Relaxed point defects in MgTa2N3 (P63/mcm)

Each is one defect in a periodic cell, named by the atoms that it adds and removes. Nearby atoms may have rearranged, and its site needn't be the most stable one. Unless it was free, the lattice is the bulk crystal's, which may come from another functional.

H in place of one N atom (HMg16N47Ta32), relaxed in LDA:
96
Lattice="0 0 10.3051 10.3168 0 0 -5.1584 8.9346 0" pbc="T T T"
Ta 5.156 0.002 0.007
Mg 7.741 1.483 0.007
Mg 0.001 2.974 0.002
Mg 5.158 2.974 0.001
Ta 2.58 4.469 0.014
Ta 7.739 4.461 0.012
Mg 0 5.956 0.001
Mg 2.582 7.447 0.006
N 0.864 1.471 1.241
N 6.015 1.469 1.246
N -1.718 2.981 1.244
N 3.437 2.987 1.242
N 0.874 4.468 1.242
N 6.034 4.461 1.243
N -1.722 5.942 1.243
N 3.44 5.948 1.243
N -4.294 7.456 1.239
N 0.854 7.461 1.246
N -1.702 8.931 1.245
N 3.46 8.932 1.249
Ta -0.853 1.489 2.581
Ta 4.298 1.499 2.577
Ta 1.718 2.965 2.572
Ta 6.878 2.96 2.577
Ta -0.841 4.463 2.575
Ta 4.32 4.467 2.573
Ta -3.441 5.965 2.574
Ta 1.718 5.969 2.576
Ta -0.862 7.429 2.579
Ta 4.304 7.44 2.579
Ta -3.425 8.931 2.587
Ta 1.743 8.931 2.584
N 0.863 1.471 3.91
N 6.02 1.472 3.912
N -1.72 2.986 3.906
N 3.443 3.002 3.903
N 0.879 4.47 3.906
N 6.037 4.46 3.908
N -1.722 5.934 3.908
N 3.44 5.945 3.906
N -4.302 7.458 3.901
N 0.863 7.455 3.911
N -1.707 8.931 3.921
N 3.52 8.93 3.935
Mg 7.763 1.472 5.147
Mg 2.595 1.559 5.114
Mg 0 2.971 5.143
Ta 2.582 4.484 5.145
Mg 5.162 5.964 5.145
Mg -2.586 7.395 5.15
Ta -0.006 8.928 5.137
Mg 5.166 2.976 5.154
Ta 7.737 4.454 5.153
Mg 0.004 5.952 5.152
Mg 2.608 7.458 5.15
Ta -5.073 8.933 5.287
H 1.641 0.451 6.419
N 4.298 1.463 6.389
N 9.444 1.506 6.414
N 1.72 3.035 6.396
N 6.886 2.978 6.399
N -0.879 4.467 6.397
N 4.278 4.458 6.397
N 1.73 5.945 6.398
N 6.876 5.896 6.4
N 4.296 7.42 6.419
N -0.847 7.45 6.389
N 1.705 8.931 6.399
Ta 6.021 1.495 7.728
Ta 0.852 1.569 7.709
Ta 3.435 2.956 7.727
Ta 8.597 2.967 7.732
Ta 5.998 4.443 7.734
Ta 0.84 4.48 7.735
Ta -1.719 5.967 7.727
Ta 3.442 5.96 7.732
Ta 0.868 7.429 7.727
Ta 6.024 7.358 7.707
Ta -1.729 8.91 7.717
Ta 3.419 8.934 7.724
N -3.469 8.929 9.006
N 4.3 1.465 9.063
N 9.459 1.46 9.058
N 1.736 3.004 9.069
N 6.885 2.981 9.069
N -0.878 4.467 9.067
N 4.278 4.457 9.066
N 1.727 5.946 9.069
N 6.892 5.922 9.067
N -0.854 7.463 9.06
N 4.302 7.467 9.059
N 1.703 8.933 9.055
Mg 2.575 1.482 10.295
Mg 5.16 5.953 10.303
Mg -2.582 7.444 10.297
Ta -5.148 8.927 10.292
